Relaxed surfaces of Pr3InO (Pm-3m)

Miller indices refer to the conventional cell with roughly a = 5.0 Å. A slab's termination, or an adsorbate's site, needn't be the most stable one. Unless it was free, the lattice is the bulk crystal's, which may come from another functional.

A (100) slab (2 In, 2 O and 6 Pr atoms), relaxed in RPBE with the first 5 atoms held:
10
Lattice="5.0869 0 0 0 5.0869 0 0 0 23.1903" pbc="T T F"
Pr 2.543 0 10.323
Pr 0 2.543 10.323
O 2.543 2.543 10.323
In 0 0 12.867
Pr 2.543 2.543 12.867
Pr 2.543 2.543 7.826
In 0 0 8.075
Pr 2.543 0 15.398
Pr 0 2.543 15.398
O 2.543 2.543 15.475

A (100) slab (2 In, 2 O and 6 Pr atoms), relaxed in RPBE with the first 5 atoms held:
10
Lattice="5.0869 0 0 0 5.0869 0 0 0 23.1903" pbc="T T F"
Pr 2.543 2.543 6.576
In 0 0 6.825
Pr 2.543 0 9.073
Pr 0 2.543 9.073
O 2.543 2.543 9.073
Pr 2.543 2.543 11.612
In 0 0 11.771
Pr 2.543 0 14.19
Pr 0 2.543 14.19
O 2.543 2.543 14.252

A (100) slab (2 In, 2 O and 6 Pr atoms), relaxed in RPBE with the first 5 atoms held:
10
Lattice="5.0869 0 0 0 5.0869 0 0 0 23.1903" pbc="T T F"
Pr 2.543 0 6.542
Pr 0 2.543 6.542
O 2.543 2.543 6.466
In 0 0 9.073
Pr 2.543 2.543 9.073
Pr 2.543 0 11.626
Pr 0 2.543 11.626
O 2.543 2.543 11.673
In 0 0 13.884
Pr 2.543 2.543 14.144

A (100) slab with N added as an adsorbate (4 In, 1 N, 4 O and 12 Pr atoms), relaxed in RPBE with the first 10 atoms held:
21
Lattice="5.0869 5.0869 0 -5.0869 5.0869 0 0 0 23.1903" pbc="T T F"
Pr -2.543 2.543 6.576
Pr 2.543 2.543 6.576
In 0 0 6.825
In 0 5.087 6.825
O -2.543 2.543 9.073
Pr 0 2.543 9.073
O 2.543 2.543 9.073
Pr -2.543 5.087 9.073
Pr 2.543 5.087 9.073
Pr 0 7.63 9.073
Pr -2.542 2.543 11.644
Pr -2.542 7.631 11.644
In -5.085 5.087 11.677
In 0.003 5.087 11.837
Pr 0.004 2.413 14.34
O -2.539 2.544 14.266
Pr -2.669 5.087 14.34
Pr 2.677 5.087 14.339
O -2.539 7.629 14.266
Pr 0.004 7.76 14.34
N -5.083 5.087 14.831
